Relaxed crystal structures

ZnHfN (I4/mmm), relaxed in r2SCAN:
{"group": "I4/mmm", "cell": {"a": 3.12, "c": 18.155}, "sites": [["Zn", "4e", 0, 0, 0.0672], ["Hf", "4e", 0, 0, 0.3156], ["N", "4e", 0, 0, 0.1947]]}

ZnHfN (P4/nmm), relaxed in r2SCAN:
{"group": "P4/nmm", "origin": 1, "cell": {"a": 3.114, "c": 8.302}, "sites": [["Zn", "2c", 0, 0.5, 0.0816], ["N", "2c", 0, 0.5, 0.3852], ["Hf", "2c", 0, 0.5, 0.6489]]}

ZnHfN (P3m1), relaxed in r2SCAN:
{"group": "P3m1", "cell": {"a": 3.227, "c": 13.981}, "sites": [["Hf", "1a", 0, 0, 0], ["N", "1b", "1/3", "2/3", 0.093], ["Hf", "1c", "2/3", "1/3", 0.1798], ["N", "1a", 0, 0, 0.2755], ["Zn", "1b", "1/3", "2/3", 0.3493], ["N", "1b", "1/3", "2/3", 0.4883], ["Hf", "1c", "2/3", "1/3", 0.5541], ["Zn", "1a", 0, 0, 0.7144], ["Zn", "1c", "2/3", "1/3", 0.8457]]}

Zn3Hf4N4 (P3m1), no spin, relaxed in r2SCAN:
{"group": "P3m1", "cell": {"a": 3.202, "c": 16.768}, "sites": [["Hf", "1a", 0, 0, 0], ["N", "1b", "1/3", "2/3", 0.0782], ["Hf", "1c", "2/3", "1/3", 0.1518], ["N", "1a", 0, 0, 0.2291], ["Zn", "1b", "1/3", "2/3", 0.295], ["N", "1b", "1/3", "2/3", 0.408], ["Hf", "1a", 0, 0, 0.4703], ["N", "1c", "2/3", "1/3", 0.5516], ["Hf", "1b", "1/3", "2/3", 0.6293], ["Zn", "1a", 0, 0, 0.7599], ["Zn", "1c", "2/3", "1/3", 0.8705]]}

ZnHfN (P3), relaxed in r2SCAN:
{"group": "P3", "cell": {"a": 5.486, "c": 36.158}, "sites": [["Hf", "1a", 0, 0, 0.0054], ["Hf", "1b", "1/3", "2/3", 0], ["Hf", "1c", "2/3", "1/3", 0.0052], ["N", "3d", 0.333, -0.0013, 0.0415], ["Hf", "3d", 0.6653, -0.0012, 0.0763], ["N", "1a", 0, 0, 0.1118], ["N", "1b", "1/3", "2/3", 0.1117], ["N", "1c", "2/3", "1/3", 0.1118], ["Hf", "3d", 0.3333, 0.0001, 0.1508], ["N", "1a", 0, 0, 0.1897], ["N", "1b", "1/3", "2/3", 0.1897], ["N", "1c", "2/3", "1/3", 0.1897], ["Hf", "3d", 0.6667, 0, 0.2244], ["N", "3d", 0.3333, 0, 0.2593], ["Hf", "1a", 0, 0, 0.2982], ["Hf", "1b", "1/3", "2/3", 0.2983], ["Hf", "1c", "2/3", "1/3", 0.2982], ["N", "3d", 0.3334, 0, 0.3371], ["Hf", "3d", 0.6667, 0, 0.3727], ["N", "1a", 0, 0, 0.4067], ["N", "1b", "1/3", "2/3", 0.4067], ["N", "1c", "2/3", "1/3", 0.4067], ["Hf", "3d", 0.3336, -0.0001, 0.4456], ["N", "1a", 0, 0, 0.4835], ["N", "1b", "1/3", "2/3", 0.4833], ["N", "1c", "2/3", "1/3", 0.4834], ["Hf", "3d", 0.6676, -0.0001, 0.5225], ["N", "3d", 0.3368, -0.0005, 0.5501], ["Zn", "1a", 0, 0, 0.6375], ["Zn", "3d", 0.4153, 0.0179, 0.6047], ["Zn", "1b", "1/3", "2/3", 0.6613], ["Zn", "3d", 0.811, 0.6548, 0.6912], ["Zn", "1a", 0, 0, 0.7515], ["Zn", "3d", 0.5008, -0.0063, 0.7513], ["Zn", "1b", "1/3", "2/3", 0.8116], ["Zn", "3d", 0.8351, 0.6708, 0.8127], ["Zn", "1a", 0, 0, 0.8787], ["Zn", "3d", 0.5053, 0.0092, 0.8718], ["Zn", "1b", "1/3", "2/3", 0.9256], ["Zn", "3d", 0.8402, 0.6653, 0.9406]]}

ZnHfN (P3m1), relaxed in r2SCAN:
{"group": "P3m1", "cell": {"a": 3.149, "c": 121}, "sites": [["Hf", "1a", 0, 0, 0.0009], ["N", "1b", "1/3", "2/3", 0.012], ["Hf", "1c", "2/3", "1/3", 0.0224], ["N", "1a", 0, 0, 0.0332], ["Hf", "1b", "1/3", "2/3", 0.0449], ["N", "1a", 0, 0, 0.0565], ["Hf", "1c", "2/3", "1/3", 0.0668], ["N", "1b", "1/3", "2/3", 0.0775], ["Hf", "1a", 0, 0, 0.0892], ["N", "1b", "1/3", "2/3", 0.1008], ["Hf", "1c", "2/3", "1/3", 0.1112], ["N", "1a", 0, 0, 0.1217], ["Hf", "1b", "1/3", "2/3", 0.1335], ["N", "1a", 0, 0, 0.1452], ["Hf", "1c", "2/3", "1/3", 0.1556], ["N", "1b", "1/3", "2/3", 0.1661], ["Hf", "1a", 0, 0, 0.1778], ["N", "1b", "1/3", "2/3", 0.1895], ["Hf", "1c", "2/3", "1/3", 0.1999], ["N", "1a", 0, 0, 0.2104], ["Hf", "1b", "1/3", "2/3", 0.2221], ["N", "1a", 0, 0, 0.2338], ["Hf", "1c", "2/3", "1/3", 0.2443], ["N", "1b", "1/3", "2/3", 0.2547], ["Hf", "1a", 0, 0, 0.2665], ["N", "1b", "1/3", "2/3", 0.2782], ["Hf", "1c", "2/3", "1/3", 0.2886], ["N", "1a", 0, 0, 0.2991], ["Hf", "1b", "1/3", "2/3", 0.3108], ["N", "1a", 0, 0, 0.3225], ["Hf", "1c", "2/3", "1/3", 0.333], ["N", "1b", "1/3", "2/3", 0.3434], ["Hf", "1a", 0, 0, 0.3551], ["N", "1b", "1/3", "2/3", 0.3668], ["Hf", "1c", "2/3", "1/3", 0.3773], ["N", "1a", 0, 0, 0.3878], ["Hf", "1b", "1/3", "2/3", 0.3995], ["N", "1a", 0, 0, 0.4112], ["Hf", "1c", "2/3", "1/3", 0.4216], ["N", "1b", "1/3", "2/3", 0.4321], ["Hf", "1a", 0, 0, 0.4438], ["N", "1b", "1/3", "2/3", 0.4555], ["Hf", "1c", "2/3", "1/3", 0.466], ["N", "1a", 0, 0, 0.4764], ["Hf", "1b", "1/3", "2/3", 0.4881], ["N", "1a", 0, 0, 0.4998], ["Hf", "1c", "2/3", "1/3", 0.5104], ["N", "1b", "1/3", "2/3", 0.5206], ["Hf", "1a", 0, 0, 0.5323], ["N", "1b", "1/3", "2/3", 0.5437], ["Hf", "1c", "2/3", "1/3", 0.5552], ["N", "1a", 0, 0, 0.5636], ["Zn", "1a", 0, 0, 0.5797], ["Zn", "1c", "2/3", "1/3", 0.595], ["Zn", "1b", "1/3", "2/3", 0.6111], ["Zn", "1a", 0, 0, 0.6274], ["Zn", "1c", "2/3", "1/3", 0.6436], ["Zn", "1b", "1/3", "2/3", 0.6599], ["Zn", "1a", 0, 0, 0.676], ["Zn", "1c", "2/3", "1/3", 0.6922], ["Zn", "1b", "1/3", "2/3", 0.7084], ["Zn", "1a", 0, 0, 0.7245], ["Zn", "1c", "2/3", "1/3", 0.7407], ["Zn", "1b", "1/3", "2/3", 0.7568], ["Zn", "1a", 0, 0, 0.773], ["Zn", "1c", "2/3", "1/3", 0.7891], ["Zn", "1b", "1/3", "2/3", 0.8053], ["Zn", "1a", 0, 0, 0.8215], ["Zn", "1c", "2/3", "1/3", 0.8377], ["Zn", "1b", "1/3", "2/3", 0.8538], ["Zn", "1a", 0, 0, 0.87], ["Zn", "1c", "2/3", "1/3", 0.8861], ["Zn", "1b", "1/3", "2/3", 0.9022], ["Zn", "1a", 0, 0, 0.9184], ["Zn", "1c", "2/3", "1/3", 0.9347], ["Zn", "1b", "1/3", "2/3", 0.9509], ["Zn", "1a", 0, 0, 0.9669], ["Zn", "1c", "2/3", "1/3", 0.9827]]}

ZnHfN (Pmma), relaxed in r2SCAN:
{"group": "Pmma", "cell": {"a": 4.525, "b": 47.271, "c": 4.541}, "sites": [["Zn", "2e", 0.25, 0, 0.1651], ["Zn", "4k", 0.25, 0.0284, 0.6656], ["Zn", "4k", 0.25, 0.057, 0.1652], ["Zn", "4k", 0.25, 0.0858, 0.6637], ["Zn", "4k", 0.25, 0.113, 0.1651], ["Zn", "4k", 0.25, 0.144, 0.663], ["Zn", "4k", 0.25, 0.1682, 0.1683], ["N", "4k", 0.25, 0.2138, 0.2544], ["Hf", "4k", 0.25, 0.2131, 0.7468], ["N", "4k", 0.25, 0.2599, 0.7505], ["Hf", "4k", 0.25, 0.2615, 0.2503], ["N", "4k", 0.25, 0.3092, 0.2498], ["Hf", "4k", 0.25, 0.3085, 0.7502], ["N", "4k", 0.25, 0.3565, 0.7496], ["Hf", "4k", 0.25, 0.3566, 0.2497], ["N", "4k", 0.25, 0.4043, 0.2501], ["Hf", "4k", 0.25, 0.4044, 0.7499], ["N", "4k", 0.25, 0.4523, 0.7499], ["Hf", "4k", 0.25, 0.4521, 0.25], ["N", "2f", 0.25, 0.5, 0.2503], ["Hf", "2f", 0.25, 0.5, 0.7503]]}

ZnHfN (P4/nmm), relaxed in r2SCAN:
{"group": "P4/nmm", "origin": 1, "cell": {"a": 3.216, "c": 93.713}, "sites": [["Zn", "2c", 0, 0.5, 0.0071], ["Zn", "2c", 0.5, 0, 0.0214], ["Zn", "2c", 0, 0.5, 0.0357], ["Zn", "2c", 0.5, 0, 0.0499], ["Zn", "2c", 0, 0.5, 0.0642], ["Zn", "2c", 0.5, 0, 0.0785], ["Zn", "2c", 0, 0.5, 0.0927], ["Zn", "2c", 0.5, 0, 0.1069], ["Zn", "2c", 0, 0.5, 0.1212], ["Zn", "2c", 0.5, 0, 0.1355], ["Zn", "2c", 0, 0.5, 0.1493], ["Zn", "2c", 0.5, 0, 0.1646], ["Zn", "2c", 0, 0.5, 0.177], ["N", "2c", 0, 0.5, 0.1993], ["Hf", "2c", 0.5, 0, 0.1988], ["N", "2c", 0.5, 0, 0.2224], ["Hf", "2c", 0, 0.5, 0.2232], ["N", "2c", 0, 0.5, 0.2472], ["Hf", "2c", 0.5, 0, 0.2469], ["N", "2c", 0.5, 0, 0.2711], ["Hf", "2c", 0, 0.5, 0.2711], ["N", "2c", 0, 0.5, 0.2951], ["Hf", "2c", 0.5, 0, 0.2953], ["N", "2c", 0.5, 0, 0.3194], ["Hf", "2c", 0, 0.5, 0.3192], ["N", "2c", 0, 0.5, 0.3434], ["Hf", "2c", 0.5, 0, 0.3434], ["N", "2c", 0.5, 0, 0.3675], ["Hf", "2c", 0, 0.5, 0.3675], ["N", "2c", 0, 0.5, 0.3916], ["Hf", "2c", 0.5, 0, 0.3915], ["N", "2c", 0.5, 0, 0.4157], ["Hf", "2c", 0, 0.5, 0.4157], ["N", "2c", 0, 0.5, 0.4398], ["Hf", "2c", 0.5, 0, 0.4398], ["N", "2c", 0.5, 0, 0.4639], ["Hf", "2c", 0, 0.5, 0.4638], ["N", "2c", 0, 0.5, 0.488], ["Hf", "2c", 0.5, 0, 0.488]]}

ZnHfN (Pc), relaxed in r2SCAN:
{"group": "Pc", "cell": {"a": 57.563, "b": 3.178, "c": 5.477, "beta": 90.47}, "sites": [["Hf", "2a", 0.0014, 0.2624, 0], ["N", "2a", 0.025, 0.2441, 0.3368], ["Hf", "2a", 0.0468, 0.25, 0.6728], ["N", "2a", 0.0692, 0.2495, 0.0077], ["Hf", "2a", 0.0938, 0.25, 0.3426], ["N", "2a", 0.1182, 0.2499, 0.0116], ["Hf", "2a", 0.1397, 0.2501, 0.6798], ["N", "2a", 0.1619, 0.25, 0.3481], ["Hf", "2a", 0.1864, 0.25, 0.0172], ["N", "2a", 0.211, 0.25, 0.3523], ["Hf", "2a", 0.2326, 0.25, 0.6878], ["N", "2a", 0.2546, 0.25, 0.0233], ["Hf", "2a", 0.2792, 0.25, 0.3584], ["N", "2a", 0.3038, 0.25, 0.0274], ["Hf", "2a", 0.3255, 0.25, 0.6957], ["N", "2a", 0.3475, 0.25, 0.364], ["Hf", "2a", 0.372, 0.25, 0.033], ["N", "2a", 0.3966, 0.25, 0.3682], ["Hf", "2a", 0.4183, 0.2499, 0.7037], ["N", "2a", 0.4405, 0.25, 0.0392], ["Hf", "2a", 0.465, 0.2501, 0.3743], ["N", "2a", 0.4893, 0.2502, 0.0429], ["Hf", "2a", 0.5107, 0.2495, 0.7108], ["N", "2a", 0.5337, 0.2504, 0.3797], ["Hf", "2a", 0.559, 0.2552, 0.0493], ["N", "2a", 0.576, 0.2426, 0.7163], ["Zn", "2a", 0.6101, 0.0784, 0.723], ["Zn", "2a", 0.639, 0.5086, 0.9694], ["Zn", "2a", 0.6689, 0.0076, 0.7214], ["Zn", "2a", 0.6987, 0.5023, 0.9734], ["Zn", "2a", 0.7282, 0.0015, 0.7258], ["Zn", "2a", 0.7575, 0.4983, 0.9782], ["Zn", "2a", 0.787, -0.0002, 0.7305], ["Zn", "2a", 0.8165, 0.4948, 0.9828], ["Zn", "2a", 0.8461, 0, 0.735], ["Zn", "2a", 0.8757, 0.4888, 0.9873], ["Zn", "2a", 0.905, 0.0011, 0.7394], ["Zn", "2a", 0.9341, 0.4805, 0.9916], ["Zn", "2a", 0.9624, 0.0077, 0.742]]}

ZnHfN (Pmm2), relaxed in r2SCAN:
{"group": "Pmm2", "cell": {"a": 57.595, "b": 3.166, "c": 5.48}, "sites": [["Hf", "1a", 0, 0, 0.3333], ["Hf", "1b", 0, 0.5, 0.8332], ["N", "2e", 0.0246, 0, 0], ["N", "2f", 0.0246, 0.5, 0.5], ["Hf", "2e", 0.0465, 0, 0.6666], ["Hf", "2f", 0.0464, 0.5, 0.1665], ["N", "2e", 0.0683, 0, 0.3331], ["N", "2f", 0.0683, 0.5, 0.8332], ["Hf", "2e", 0.0928, 0, 0], ["Hf", "2f", 0.0928, 0.5, 0.4998], ["N", "2e", 0.1174, 0, 0.3333], ["N", "2f", 0.1174, 0.5, 0.833], ["Hf", "2e", 0.1394, 0, 0.6667], ["Hf", "2f", 0.1393, 0.5, 0.1665], ["N", "2e", 0.1612, 0, 0.0003], ["N", "2f", 0.1611, 0.5, 0.4998], ["Hf", "2e", 0.1856, 0, 0.3332], ["Hf", "2f", 0.1857, 0.5, 0.8333], ["N", "2e", 0.2101, 0, 0.0005], ["N", "2f", 0.21, 0.5, 0.5003], ["Hf", "2e", 0.2323, 0, 0.6672], ["Hf", "2f", 0.2321, 0.5, 0.1677], ["N", "2e", 0.2543, 0, 0.3361], ["N", "2f", 0.2546, 0.5, 0.8296], ["Hf", "2e", 0.2782, 0, -0.0069], ["Hf", "2f", 0.2789, 0.5, 0.4926], ["N", "2e", 0.2968, 0, 0.6721], ["Zn", "2f", 0.3204, 0.5, 0.1883], ["Zn", "2f", 0.3238, 0.5, 0.6945], ["Zn", "2e", 0.3517, 0, 0.4317], ["Zn", "2e", 0.3511, 0, 0.9464], ["Zn", "2f", 0.3817, 0.5, 0.1863], ["Zn", "2f", 0.3813, 0.5, 0.6859], ["Zn", "2e", 0.4113, 0, 0.4349], ["Zn", "2e", 0.4108, 0, 0.9344], ["Zn", "2f", 0.4406, 0.5, 0.1838], ["Zn", "2f", 0.4405, 0.5, 0.6847], ["Zn", "2e", 0.4703, 0, 0.4336], ["Zn", "2e", 0.4702, 0, 0.934], ["Zn", "1d", 0.5, 0.5, 0.1834], ["Zn", "1d", 0.5, 0.5, 0.6839]]}

ZnHfN (Pc), no spin, relaxed in r2SCAN:
{"group": "Pc", "cell": {"a": 56.655, "b": 3.203, "c": 5.51, "beta": 90.61}, "sites": [["Hf", "2a", 0.0014, 0.2621, 0], ["N", "2a", 0.0248, 0.2436, 0.6671], ["Hf", "2a", 0.0468, 0.2503, 0.335], ["N", "2a", 0.0703, 0.2499, 0.0048], ["Hf", "2a", 0.0941, 0.2498, 0.674], ["N", "2a", 0.1167, 0.25, 0.3423], ["Hf", "2a", 0.1396, 0.2501, 0.0109], ["N", "2a", 0.163, 0.25, 0.6799], ["Hf", "2a", 0.1861, 0.25, 0.3488], ["N", "2a", 0.2091, 0.25, 0.0173], ["Hf", "2a", 0.2322, 0.2499, 0.6859], ["N", "2a", 0.2553, 0.25, 0.3547], ["Hf", "2a", 0.2785, 0.25, 0.0235], ["N", "2a", 0.3016, 0.25, 0.6921], ["Hf", "2a", 0.3246, 0.25, 0.3607], ["N", "2a", 0.3478, 0.25, 0.0295], ["Hf", "2a", 0.3709, 0.2499, 0.6982], ["N", "2a", 0.3939, 0.2501, 0.3668], ["Hf", "2a", 0.417, 0.25, 0.0354], ["N", "2a", 0.4401, 0.25, 0.7042], ["Hf", "2a", 0.4634, 0.2502, 0.3731], ["N", "2a", 0.4865, 0.2502, 0.0415], ["Hf", "2a", 0.5091, 0.2493, 0.7099], ["N", "2a", 0.5325, 0.2503, 0.3793], ["Hf", "2a", 0.5577, 0.2552, 0.0495], ["N", "2a", 0.575, 0.2425, 0.7167], ["Zn", "2a", 0.6093, 0.0793, 0.7253], ["Zn", "2a", 0.6385, 0.5099, 0.9712], ["Zn", "2a", 0.6685, 0.008, 0.7235], ["Zn", "2a", 0.6982, 0.5025, 0.9759], ["Zn", "2a", 0.7276, 0.0029, 0.7288], ["Zn", "2a", 0.7569, 0.4992, 0.9818], ["Zn", "2a", 0.7863, 0.0003, 0.7348], ["Zn", "2a", 0.8162, 0.496, 0.9879], ["Zn", "2a", 0.8456, -0.0012, 0.741], ["Zn", "2a", 0.8752, 0.4909, 0.9939], ["Zn", "2a", 0.9044, -0.0034, 0.747], ["Zn", "2a", 0.9334, 0.4828, 0.9993], ["Zn", "2a", 0.9618, -0.0155, 0.7545]]}

ZnHfN (P1), relaxed in r2SCAN:
{"group": "P1", "cell": {"a": 58.272, "b": 3.183, "c": 5.474, "alpha": 90, "beta": 90.41, "gamma": 89.26}, "sites": [["Hf", "1a", 0.0014, 0.255, 0], ["Hf", "1a", -0.0016, 0.7565, 0.4937], ["N", "1a", 0.0232, 0.2503, 0.3394], ["N", "1a", 0.0231, 0.75, 0.8313], ["Hf", "1a", 0.0446, 0.2451, 0.6702], ["Hf", "1a", 0.0449, 0.745, 0.1732], ["N", "1a", 0.0668, 0.2398, 0.0065], ["N", "1a", 0.0669, 0.7398, 0.5057], ["Hf", "1a", 0.091, 0.2341, 0.3406], ["Hf", "1a", 0.091, 0.7341, 0.8402], ["N", "1a", 0.1151, 0.2284, 0.0094], ["N", "1a", 0.1152, 0.7284, 0.509], ["Hf", "1a", 0.1365, 0.2233, 0.6771], ["Hf", "1a", 0.1365, 0.7233, 0.177], ["N", "1a", 0.1583, 0.2181, 0.3452], ["N", "1a", 0.1583, 0.7181, 0.8451], ["Hf", "1a", 0.1825, 0.2124, 0.0142], ["Hf", "1a", 0.1825, 0.7124, 0.5142], ["N", "1a", 0.2068, 0.2067, 0.3491], ["N", "1a", 0.2068, 0.7067, 0.8489], ["Hf", "1a", 0.2282, 0.2016, 0.6844], ["Hf", "1a", 0.2282, 0.7016, 0.1844], ["N", "1a", 0.2499, 0.1965, 0.0197], ["N", "1a", 0.2499, 0.6965, 0.5197], ["Hf", "1a", 0.2741, 0.1907, 0.3545], ["Hf", "1a", 0.2741, 0.6907, 0.8545], ["N", "1a", 0.2984, 0.185, 0.0235], ["N", "1a", 0.2984, 0.685, 0.5234], ["Hf", "1a", 0.3199, 0.1798, 0.6914], ["Hf", "1a", 0.3199, 0.6798, 0.1914], ["N", "1a", 0.3416, 0.1747, 0.3594], ["N", "1a", 0.3416, 0.6747, 0.8594], ["Hf", "1a", 0.3658, 0.169, 0.0283], ["Hf", "1a", 0.3658, 0.669, 0.5283], ["N", "1a", 0.39, 0.1633, 0.363], ["N", "1a", 0.39, 0.6632, 0.863], ["Hf", "1a", 0.4115, 0.1582, 0.6983], ["Hf", "1a", 0.4115, 0.6582, 0.1983], ["N", "1a", 0.4335, 0.153, 0.0337], ["N", "1a", 0.4335, 0.6531, 0.5337], ["Hf", "1a", 0.4576, 0.1474, 0.3685], ["Hf", "1a", 0.4576, 0.6473, 0.8685], ["N", "1a", 0.4816, 0.1418, 0.0374], ["N", "1a", 0.4816, 0.6416, 0.5374], ["Hf", "1a", 0.5029, 0.136, 0.7054], ["Hf", "1a", 0.5028, 0.6372, 0.2053], ["N", "1a", 0.5256, 0.1312, 0.3737], ["N", "1a", 0.5256, 0.6312, 0.8738], ["Hf", "1a", 0.5505, 0.1308, 0.0429], ["Hf", "1a", 0.5505, 0.6196, 0.5429], ["N", "1a", 0.5673, 0.1123, 0.7096], ["N", "1a", 0.5673, 0.6301, 0.2097], ["Zn", "1a", 0.6009, -0.0628, 0.7174], ["Zn", "1a", 0.601, 0.7883, 0.2168], ["Zn", "1a", 0.6293, 0.3573, 0.9663], ["Zn", "1a", 0.6293, 0.3511, 0.4656], ["Zn", "1a", 0.6576, -0.1403, 0.7179], ["Zn", "1a", 0.6576, -0.1651, 0.2176], ["Zn", "1a", 0.6945, 0.8363, 0.9707], ["Zn", "1a", 0.6946, 0.8355, 0.4702], ["Zn", "1a", 0.7218, 0.3289, 0.7234], ["Zn", "1a", 0.7218, 0.3302, 0.2218], ["Zn", "1a", 0.7502, 0.8233, 0.9746], ["Zn", "1a", 0.7501, 0.8228, 0.4751], ["Zn", "1a", 0.7772, 0.3169, 0.7268], ["Zn", "1a", 0.7772, 0.3169, 0.2272], ["Zn", "1a", 0.8141, 0.3045, 0.9802], ["Zn", "1a", 0.8143, 0.3049, 0.4797], ["Zn", "1a", 0.8418, -0.2017, 0.7343], ["Zn", "1a", 0.8419, -0.2014, 0.2301], ["Zn", "1a", 0.87, 0.2916, 0.9843], ["Zn", "1a", 0.8693, 0.2923, 0.4848], ["Zn", "1a", 0.9067, 0.2811, 0.7356], ["Zn", "1a", 0.9068, 0.2814, 0.2397], ["Zn", "1a", 0.9346, 0.7753, 0.9882], ["Zn", "1a", 0.9339, 0.7746, 0.4915], ["Zn", "1a", 0.9621, 0.2681, 0.7319], ["Zn", "1a", 0.9616, 0.2686, 0.251]]}

ZnHfN (Pc), relaxed in r2SCAN:
{"group": "Pc", "cell": {"a": 59.586, "b": 3.179, "c": 5.455, "beta": 90.41}, "sites": [["Hf", "2a", 0.0014, 0.2381, 0], ["N", "2a", 0.0242, 0.2557, 0.3363], ["Hf", "2a", 0.0452, 0.2502, 0.6724], ["N", "2a", 0.067, 0.2505, 0.0073], ["Hf", "2a", 0.0907, 0.25, 0.3417], ["N", "2a", 0.1143, 0.2501, 0.0106], ["Hf", "2a", 0.1351, 0.25, 0.6784], ["N", "2a", 0.1566, 0.25, 0.3463], ["Hf", "2a", 0.1803, 0.25, 0.0153], ["N", "2a", 0.204, 0.25, 0.3499], ["Hf", "2a", 0.225, 0.25, 0.6854], ["N", "2a", 0.2463, 0.25, 0.021], ["Hf", "2a", 0.27, 0.25, 0.3556], ["N", "2a", 0.2938, 0.25, 0.0248], ["Hf", "2a", 0.3149, 0.25, 0.6927], ["N", "2a", 0.3361, 0.2499, 0.3605], ["Hf", "2a", 0.3598, 0.25, 0.0294], ["N", "2a", 0.3835, 0.25, 0.364], ["Hf", "2a", 0.4046, 0.25, 0.6994], ["N", "2a", 0.4261, 0.2499, 0.0348], ["Hf", "2a", 0.4497, 0.2501, 0.3695], ["N", "2a", 0.4732, 0.25, 0.0383], ["Hf", "2a", 0.494, 0.2495, 0.7061], ["N", "2a", 0.5163, 0.2501, 0.3745], ["Hf", "2a", 0.5406, 0.2553, 0.0439], ["N", "2a", 0.5572, 0.2417, 0.7101], ["Zn", "2a", 0.5901, 0.0778, 0.7167], ["Zn", "2a", 0.6181, 0.5041, 0.965], ["Zn", "2a", 0.6462, 0.0142, 0.7167], ["Zn", "2a", 0.6827, 0.0006, 0.9693], ["Zn", "2a", 0.7099, 0.4991, 0.7215], ["Zn", "2a", 0.7465, 0.4989, 0.9744], ["Zn", "2a", 0.7734, -0.0004, 0.7266], ["Zn", "2a", 0.8099, 0.0022, 0.9796], ["Zn", "2a", 0.8367, 0.4998, 0.7318], ["Zn", "2a", 0.8732, 0.4947, 0.985], ["Zn", "2a", 0.8999, 0.0012, 0.7373], ["Zn", "2a", 0.9362, 0.0313, 0.9908], ["Zn", "2a", 0.9636, 0.493, 0.7416]]}

ZnHfN (Ibam), relaxed in r2SCAN:
{"group": "Ibam", "cell": {"a": 4.536, "b": 87.529, "c": 4.524}, "sites": [["Zn", "8j", 0.1641, 0.2113, 0], ["Zn", "8j", 0.1651, 0.3036, 0], ["Zn", "8j", 0.1636, 0.2731, 0], ["Zn", "8j", 0.1654, 0.2422, 0], ["Zn", "8j", 0.1624, 0.1796, 0], ["Zn", "8j", 0.1679, 0.3335, 0], ["Hf", "8j", 0.2475, 0.1421, 0], ["Hf", "8j", 0.2499, 0.0388, 0], ["Hf", "8j", 0.2506, 0.3841, 0], ["Hf", "8j", 0.2498, 0.4356, 0], ["Hf", "8j", 0.2501, 0.4868, 0], ["Hf", "8j", 0.25, 0.5906, 0], ["N", "8j", 0.2454, 0.8584, 0], ["N", "8j", 0.2502, 0.0127, 0], ["N", "8j", 0.2498, 0.0647, 0], ["N", "8j", 0.2501, 0.4612, 0], ["N", "8j", 0.2496, 0.6169, 0], ["N", "8j", 0.2506, 0.9099, 0]]}
